Relaxed structures: P-3m1 MgBe2N2(10-11) on F-43m GaAs(100)

4 cells of MgBe2N2(10-11) on 4 of GaAs(100), with [1-210] along [001]; the film is strained by −0.1% and −3.8% in the plane and +1.0% along its normal. The learned potential PET-MAD placed the film on the substrate, for up to three pairs of terminations. DFT then relaxed up to 6 Å on each side of the interface, with the rest of the substrate held and the rest of the film rigid, and the same atoms of each slab alone.

The interface (32 As, 56 Be, 32 Ga, 28 Mg and 56 N atoms), relaxed in r2SCAN+rVV10:
204
Lattice="3.9949 3.9949 0 -7.9899 7.9899 0 0 0 50.4" pbc="T T F"
Ga 0.001 -0.001 6.603
Ga -3.994 3.994 6.603
As -0.006 2.286 6.698
As -0.003 5.702 6.698
As -4.001 6.281 6.698
As -3.998 9.697 6.698
Ga 1.994 1.995 8.206
Ga -2.001 5.99 8.206
Ga 1.993 5.991 8.204
Ga -2.002 9.986 8.204
As -2 3.992 9.653
As 1.999 3.991 9.652
As -5.995 7.987 9.653
As -1.996 7.986 9.652
Ga 0 0 11.06
Ga -3.995 3.995 11.06
Ga 0 3.995 11.06
Ga -3.995 7.99 11.06
As 0 1.997 12.473
As -3.995 5.992 12.473
As 0 5.992 12.473
As -3.995 9.987 12.473
Ga -1.998 1.998 13.885
Ga 1.997 1.998 13.885
Ga -5.992 5.992 13.885
Ga -1.998 5.992 13.885
As -1.998 3.995 15.298
As 1.997 3.995 15.298
As -5.992 7.99 15.298
As -1.998 7.99 15.298
Ga 0 0 16.71
Ga -3.995 3.995 16.71
Ga 0 3.995 16.71
Ga -3.995 7.99 16.71
As 0 1.997 18.123
As -3.995 5.992 18.123
As 0 5.992 18.123
As -3.995 9.987 18.123
Ga -1.998 1.998 19.535
Ga 1.997 1.998 19.535
Ga -5.992 5.992 19.535
Ga -1.998 5.992 19.535
As -1.998 3.995 20.948
As 1.997 3.995 20.948
As -5.992 7.99 20.948
As -1.998 7.99 20.948
Ga 0.002 3.967 22.346
Ga -0.007 7.975 22.346
Ga 0.001 0.006 22.369
Ga -3.994 8.016 22.355
As -4.01 5.996 23.72
As -0.019 5.963 23.73
As 0.006 1.996 23.792
As -3.983 10.003 23.799
Ga -2.03 5.978 25.118
Ga -5.952 6.025 25.191
Ga 1.958 5.978 25.15
Ga -5.98 9.978 25.221
As -1.704 7.941 26.549
As -2.313 3.986 26.571
As 2.105 4.03 26.649
As -6.137 7.997 26.711
Ga -3.865 8.144 27.43
Ga -0.143 3.843 27.453
Be 2.671 4.352 28.955
Be -2.197 7.329 29.024
Be 0.775 2.286 29.206
Be -4.301 5.349 29.156
Mg -2.584 3.603 29.292
N 0.218 0.811 29.547
N -0.375 3.496 29.535
N -2.739 5.82 29.497
N -3.463 8.477 29.549
Mg -5.62 8.587 29.546
Mg -3.562 10.655 29.466
N 2.273 2.784 29.553
N -0.731 7.81 29.586
Mg -0.569 5.685 29.653
N 1.539 5.511 29.757
N -5.425 6.467 29.786
Be -0.934 1.914 30.277
Be 1.16 3.977 30.305
Be -3.887 6.95 30.295
Be -1.892 8.938 30.308
Be 2.492 2.563 31.245
Be -2.526 5.559 31.239
Be 0.465 0.573 31.254
Be -0.496 7.585 31.262
N -2.955 4.028 31.836
N -0.957 6.003 31.804
N -5.954 9.001 31.81
N -3.96 11.003 31.822
Mg 1.189 5.884 31.913
Mg -5.812 6.859 31.915
N -0.666 1.741 32.038
N 1.319 3.721 32.041
Mg -0.827 3.872 31.959
N -3.655 6.733 32.036
Mg -3.826 8.873 31.962
N -1.686 8.71 32.052
Be 0.906 2.154 32.596
Be 2.893 4.15 32.598
Be -4.087 5.156 32.604
Be -2.095 7.145 32.598
Be -2.738 3.79 33.546
Be -0.741 5.788 33.546
Be -5.735 8.784 33.546
Be -3.737 10.781 33.546
N -1.168 4.216 34.102
N 0.83 6.214 34.102
N -6.162 7.213 34.102
N -4.164 9.21 34.102
Mg -1.015 2.075 34.226
Mg 0.982 4.073 34.226
Mg -4.012 7.069 34.226
Mg -2.014 9.066 34.226
N 1.132 1.931 34.349
N 3.13 3.928 34.349
N -3.861 4.927 34.349
N -1.864 6.924 34.349
Be -2.292 5.352 34.905
Be -0.294 7.35 34.905
Be -7.286 8.348 34.905
Be -5.288 10.346 34.905
Be -0.932 3.981 35.842
Be 1.065 5.979 35.842
Be -5.926 6.978 35.842
Be -3.928 8.975 35.842
N -1.359 2.41 36.398
N 0.639 4.408 36.398
N -4.355 7.404 36.398
N -2.358 9.401 36.398
Mg 0.791 2.266 36.522
Mg 2.788 4.264 36.522
Mg -4.203 5.262 36.522
Mg -2.205 7.26 36.522
N -2.055 5.118 36.644
N -0.058 7.115 36.644
N -7.049 8.114 36.644
N -5.051 10.112 36.644
Be -2.483 3.546 37.2
Be -0.486 5.543 37.2
Be -5.479 8.54 37.2
Be -3.482 10.537 37.2
Be -1.123 2.175 38.138
Be 0.874 4.173 38.138
Be -4.119 7.169 38.138
Be -2.122 9.166 38.138
N 0.447 2.601 38.693
N 2.445 4.599 38.693
N -4.546 5.598 38.693
N -2.549 7.595 38.693
Mg -2.396 5.454 38.817
Mg -0.399 7.451 38.817
Mg -7.39 8.45 38.817
Mg -5.393 10.447 38.817
N -2.246 3.312 38.94
N -0.249 5.309 38.94
N -5.242 8.305 38.94
N -3.245 10.303 38.94
Be -0.677 3.737 39.496
Be 1.321 5.734 39.496
Be -5.67 6.733 39.496
Be -3.673 8.731 39.496
Be 0.679 2.376 40.422
Be 2.676 4.373 40.422
Be -4.315 5.372 40.422
Be -2.318 7.37 40.422
N 0.248 0.81 40.956
N 2.246 2.807 40.956
N -2.748 5.803 40.956
N -0.75 7.801 40.956
Mg -2.59 3.651 41.098
Mg -0.593 5.648 41.098
Mg -5.587 8.645 41.098
Mg -3.589 10.642 41.098
N -0.447 3.504 41.222
N 1.551 5.501 41.222
N -5.441 6.5 41.222
N -3.443 8.498 41.222
Be -0.887 1.946 41.78
Be 1.11 3.943 41.78
Be -3.884 6.94 41.78
Be -1.886 8.937 41.78
Be 0.511 0.547 42.667
Be 2.508 2.544 42.667
Be -2.485 5.54 42.667
Be -0.488 7.538 42.667
N -2.969 4.027 43.234
N -0.972 6.024 43.234
N -5.966 9.021 43.234
N -3.968 11.018 43.234
N -0.656 1.714 43.535
N 1.341 3.711 43.535
Mg -0.842 3.897 43.477
Mg 1.156 5.895 43.477
N -3.653 6.707 43.535
Mg -5.835 6.894 43.477
N -1.655 8.705 43.535
Mg -3.838 8.891 43.477
Be 0.905 2.149 43.846
Be 2.902 4.147 43.846
Be -4.089 5.146 43.846
Be -2.091 7.143 43.846

The strained slab of P-3m1 MgBe2N2(10-11) alone (56 Be, 28 Mg and 56 N atoms), relaxed in r2SCAN+rVV10:
140
Lattice="3.9949 3.9949 0 -7.9899 7.9899 0 0 0 28" pbc="T T F"
Be 0.662 2.383 6.654
Be 2.659 4.381 6.654
Be -4.332 5.379 6.654
Be -2.334 7.377 6.654
N 0.228 0.819 6.956
N 2.226 2.817 6.956
Mg -2.581 3.629 7.027
Mg -0.584 5.626 7.027
N -2.768 5.813 6.956
N -0.771 7.811 6.956
Mg -5.578 8.623 7.027
Mg -3.58 10.62 7.027
N -0.456 3.502 7.258
N 1.541 5.499 7.258
N -5.45 6.498 7.258
N -3.452 8.495 7.258
Be -0.939 1.987 7.831
Be 1.058 3.985 7.831
Be -3.936 6.981 7.831
Be -1.938 8.978 7.831
Be 0.462 0.586 8.731
Be 2.459 2.583 8.731
Be -2.534 5.58 8.731
Be -0.537 7.577 8.731
N -2.973 4.02 9.282
N -0.976 6.018 9.282
N -5.97 9.014 9.282
N -3.972 11.011 9.282
Mg -0.832 3.876 9.416
Mg 1.166 5.873 9.416
Mg -5.825 6.872 9.416
Mg -3.828 8.87 9.416
N -0.671 1.72 9.539
N 1.326 3.718 9.539
N -3.668 6.714 9.539
N -1.67 8.711 9.539
Be 0.895 2.152 10.09
Be 2.893 4.15 10.09
Be -4.098 5.149 10.09
Be -2.101 7.146 10.09
Be -2.746 3.789 11.025
Be -0.748 5.786 11.025
Be -5.742 8.782 11.025
Be -3.744 10.78 11.025
N -1.175 4.215 11.581
N 0.822 6.212 11.581
N -6.169 7.211 11.581
N -4.171 9.209 11.581
Mg -1.023 2.073 11.705
Mg 0.975 4.071 11.705
Mg -4.019 7.067 11.705
Mg -2.021 9.064 11.705
N 1.125 1.929 11.827
N 3.123 3.926 11.827
N -3.869 4.925 11.827
N -1.871 6.923 11.827
Be -2.299 5.351 12.383
Be -0.302 7.348 12.383
Be -7.293 8.347 12.383
Be -5.295 10.344 12.383
Be -0.939 3.98 13.32
Be 1.058 5.977 13.32
Be -5.933 6.976 13.32
Be -3.936 8.973 13.32
N -1.366 2.409 13.876
N 0.631 4.406 13.876
N -4.362 7.402 13.876
N -2.365 9.4 13.876
Mg 0.784 2.264 14
Mg 2.781 4.262 14
Mg -4.21 5.261 14
Mg -2.212 7.258 14
N -2.062 5.116 14.123
N -0.065 7.114 14.123
N -7.056 8.113 14.123
N -5.059 10.11 14.123
Be -2.49 3.544 14.678
Be -0.493 5.542 14.678
Be -5.487 8.538 14.678
Be -3.489 10.535 14.678
Be -1.131 2.173 15.616
Be 0.867 4.171 15.616
Be -4.127 7.167 15.616
Be -2.129 9.164 15.616
N 0.44 2.6 16.172
N 2.438 4.597 16.172
N -4.554 5.596 16.172
N -2.556 7.593 16.172
Mg -2.404 5.452 16.296
Mg -0.406 7.449 16.296
Mg -7.397 8.448 16.296
Mg -5.4 10.446 16.296
N -2.253 3.31 16.418
N -0.256 5.307 16.418
N -5.25 8.304 16.418
N -3.252 10.301 16.418
Be -0.684 3.735 16.974
Be 1.314 5.733 16.974
Be -5.678 6.732 16.974
Be -3.68 8.729 16.974
Be 0.671 2.374 17.9
Be 2.669 4.372 17.9
Be -4.322 5.371 17.9
Be -2.325 7.368 17.9
N 0.241 0.808 18.434
N 2.239 2.805 18.434
N -2.755 5.802 18.434
N -0.758 7.799 18.434
Mg -2.598 3.649 18.576
Mg -0.6 5.647 18.576
Mg -5.594 8.643 18.576
Mg -3.596 10.64 18.576
N -0.454 3.502 18.701
N 1.543 5.5 18.701
N -5.448 6.498 18.701
N -3.45 8.496 18.701
Be -0.895 1.944 19.259
Be 1.103 3.942 19.259
Be -3.891 6.938 19.259
Be -1.893 8.935 19.259
Be 0.504 0.545 20.145
Be 2.501 2.543 20.145
Be -2.493 5.539 20.145
Be -0.495 7.536 20.145
N -2.977 4.025 20.712
N -0.979 6.023 20.712
N -5.973 9.019 20.712
N -3.975 11.016 20.712
N -0.664 1.712 21.014
N 1.334 3.71 21.014
Mg -0.849 3.896 20.955
Mg 1.148 5.893 20.955
N -3.66 6.706 21.014
Mg -5.843 6.892 20.955
N -1.662 8.703 21.014
Mg -3.845 8.889 20.955
Be 0.898 2.148 21.324
Be 2.895 4.145 21.324
Be -4.096 5.144 21.324
Be -2.099 7.141 21.324

The interface (32 As, 56 Be, 32 Ga, 28 Mg and 56 N atoms), relaxed in r2SCAN+rVV10:
204
Lattice="3.9949 3.9949 0 -7.9899 7.9899 0 0 0 53.76" pbc="T T F"
As 0.002 5.972 6.767
As -3.993 9.967 6.767
Ga -1.498 5.989 8.552
Ga 1.494 5.989 8.559
Ga -5.493 9.984 8.552
Ga -2.501 9.984 8.559
As -1.999 3.994 9.878
As 1.998 3.991 9.88
As -5.993 7.989 9.878
As -1.997 7.986 9.88
Ga 0 0.022 11.312
Ga -3.995 4.017 11.312
Ga -0.001 3.974 11.311
Ga -3.996 7.969 11.311
As 0 1.997 12.726
As -3.995 5.992 12.726
As 0 5.992 12.726
As -3.995 9.987 12.726
Ga -1.998 1.998 14.139
Ga 1.997 1.998 14.139
Ga -5.992 5.992 14.139
Ga -1.998 5.992 14.139
As -1.998 3.995 15.551
As 1.997 3.995 15.551
As -5.992 7.99 15.551
As -1.998 7.99 15.551
Ga 0 0 16.964
Ga -3.995 3.995 16.964
Ga 0 3.995 16.964
Ga -3.995 7.99 16.964
As 0 1.997 18.376
As -3.995 5.992 18.376
As 0 5.992 18.376
As -3.995 9.987 18.376
Ga -1.998 1.998 19.789
Ga 1.997 1.998 19.789
Ga -5.992 5.992 19.789
Ga -1.998 5.992 19.789
As -1.998 3.995 21.201
As 1.997 3.995 21.201
As -5.992 7.99 21.201
As -1.998 7.99 21.201
Ga 0 0 22.613
Ga -3.995 3.995 22.613
Ga 0 3.995 22.613
Ga -3.995 7.99 22.613
As 0.036 1.998 24.036
As -3.978 5.982 24.045
As -0.009 5.991 24.008
As -4 9.983 24.021
Ga 1.994 5.987 25.384
Ga -2.012 9.961 25.427
Ga -1.964 5.976 25.47
Ga -5.953 9.974 25.488
As -2.003 3.936 26.868
As 1.981 4.044 26.86
As -6.009 7.935 26.88
As -2.037 7.978 26.893
Ga -0.018 0.493 28.192
Ga 0.001 3.455 28.178
Ga -4.013 4.467 28.163
Ga -4.035 7.348 28.205
As 0.667 1.98 29.881
As -3.738 5.851 30.018
Be -2.191 4.11 32.315
Be -0.208 6.113 32.306
Be -5.199 9.109 32.313
Be -3.202 11.108 32.322
Mg -0.445 2.342 32.57
N -0.636 4.55 32.63
N 1.357 6.546 32.619
N -5.639 7.554 32.645
Mg -1.438 9.35 32.566
N -3.632 9.541 32.618
Mg 1.547 4.359 32.682
Mg -3.444 7.364 32.672
N 1.675 2.236 32.944
N 3.67 4.228 32.94
N -3.314 5.228 32.947
N -1.322 7.232 32.923
Be -1.793 5.715 33.499
Be 0.189 7.706 33.497
Be -6.797 8.707 33.507
Be -4.796 10.706 33.504
Be -0.404 4.301 34.386
Be 1.603 6.311 34.387
Be -5.399 7.301 34.388
Be -3.389 9.306 34.388
N -0.848 2.757 34.964
N 1.153 4.753 34.954
N -3.84 7.749 34.954
N -1.845 9.748 34.965
Mg 1.29 2.611 35.076
Mg 3.295 4.613 35.073
Mg -3.702 5.609 35.077
Mg -1.7 7.611 35.071
N -1.541 5.45 35.21
N 0.458 7.447 35.208
N -6.535 8.447 35.218
N -4.535 10.441 35.211
Be -1.966 3.88 35.755
Be 0.03 5.877 35.75
Be -4.963 8.874 35.753
Be -2.965 10.871 35.758
Be -0.617 2.522 36.695
Be 1.381 4.52 36.695
Be -3.613 7.516 36.695
Be -1.615 9.513 36.695
N 0.954 2.949 37.251
N 2.951 4.946 37.251
N -4.04 5.945 37.251
N -2.042 7.942 37.251
Mg -1.89 5.801 37.375
Mg 0.108 7.798 37.375
Mg -6.884 8.797 37.375
Mg -4.886 10.794 37.375
N -1.74 3.659 37.497
N 0.258 5.656 37.497
N -4.736 8.653 37.497
N -2.738 10.65 37.497
Be -0.17 4.084 38.053
Be 1.827 6.082 38.053
Be -5.164 7.081 38.053
Be -3.166 9.078 38.053
Be 1.19 2.713 38.991
Be 3.187 4.711 38.991
Be -3.804 5.71 38.991
Be -1.807 7.707 38.991
N 0.763 1.142 39.546
N 2.76 3.14 39.546
N -2.233 6.136 39.546
N -0.236 8.133 39.546
Mg -2.081 3.994 39.67
Mg -0.084 5.992 39.67
Mg -5.077 8.988 39.67
Mg -3.08 10.986 39.67
N 0.067 3.85 39.793
N 2.064 5.848 39.793
N -4.927 6.846 39.793
N -2.929 8.844 39.793
Be -0.361 2.278 40.349
Be 1.636 4.275 40.349
Be -3.358 7.272 40.349
Be -1.36 9.269 40.349
Be -1.998 5.901 41.286
Be 0 7.898 41.286
Be -6.991 8.897 41.286
Be -4.994 10.895 41.286
N -2.425 4.33 41.842
N -0.427 6.327 41.842
N -5.421 9.323 41.842
N -3.423 11.321 41.842
Mg -0.275 4.186 41.966
Mg 1.723 6.183 41.966
Mg -5.268 7.182 41.966
Mg -3.271 9.179 41.966
N -0.124 2.044 42.089
N 1.873 4.041 42.089
N -3.121 7.037 42.089
N -1.123 9.035 42.089
Be 1.445 2.469 42.644
Be 3.443 4.467 42.644
Be -3.549 5.465 42.644
Be -1.551 7.463 42.644
Be -2.193 4.104 43.57
Be -0.196 6.102 43.57
Be -5.19 9.098 43.57
Be -3.192 11.095 43.57
N -0.626 4.535 44.104
N 1.371 6.533 44.104
N -5.62 7.532 44.104
N -3.622 9.529 44.104
Mg -0.469 2.383 44.246
Mg 1.529 4.38 44.246
Mg -3.465 7.377 44.246
Mg -1.467 9.374 44.246
N 1.675 2.236 44.371
N 3.672 4.233 44.371
N -3.319 5.232 44.371
N -1.321 7.23 44.371
Be -1.762 5.672 44.929
Be 0.236 7.669 44.929
Be -6.755 8.668 44.929
Be -4.758 10.665 44.929
Be -0.364 4.273 45.816
Be 1.634 6.27 45.816
Be -5.357 7.269 45.816
Be -3.36 9.266 45.816
N -0.848 2.759 46.383
N 1.15 4.756 46.383
N -3.844 7.753 46.383
N -1.846 9.75 46.383
Mg 1.28 2.629 46.626
Mg 3.278 4.627 46.626
Mg -3.714 5.626 46.626
Mg -1.716 7.623 46.626
N -1.531 5.44 46.684
N 0.467 7.437 46.684
N -6.524 8.436 46.684
N -4.527 10.433 46.684
Be -1.967 3.878 46.995
Be 0.03 5.875 46.995
Be -4.963 8.871 46.995
Be -2.966 10.869 46.995
